Relaxed surfaces of La2BiO2 (I4/mmm)

Miller indices refer to the conventional cell with roughly a = 4.1 Å, c = 14.2 Å. A slab's termination, or an adsorbate's site, needn't be the most stable one. Unless it was free, the lattice is the bulk crystal's, which may come from another functional.

A (102) slab (6 Bi, 12 La and 12 O atoms), relaxed in r2SCAN:
30
Lattice="4.0774 0 0 0 16.4091 0 0 0 25.693" pbc="T T F"
La 0 7.325 7.882
O 2.039 8.356 8.057
O 2.039 0.722 8.361
La 0 1.775 8.845
Bi 2.039 4.613 8.871
La 2.039 15.16 9.646
O 0 7.968 10.02
O 0 16.21 10.097
La 2.039 9.094 10.394
Bi 0 12.026 10.59
La 0 5.999 11.47
O 2.039 7.228 11.898
O 2.039 15.377 11.911
Bi 2.039 3.024 12
La 0 0.097 12.508
La 2.039 13.371 13.185
Bi 0 10.445 13.693
O 0 6.241 13.795
O 0 14.501 13.782
La 2.039 7.469 14.223
Bi 2.039 1.443 15.103
La 0 4.374 15.299
O 2.039 13.668 15.596
O 2.039 5.501 15.673
La 0 14.717 16.047
Bi 0 8.855 16.822
La 2.039 11.693 16.848
O 0 12.747 17.332
O 0 5.113 17.636
La 2.039 6.144 17.811
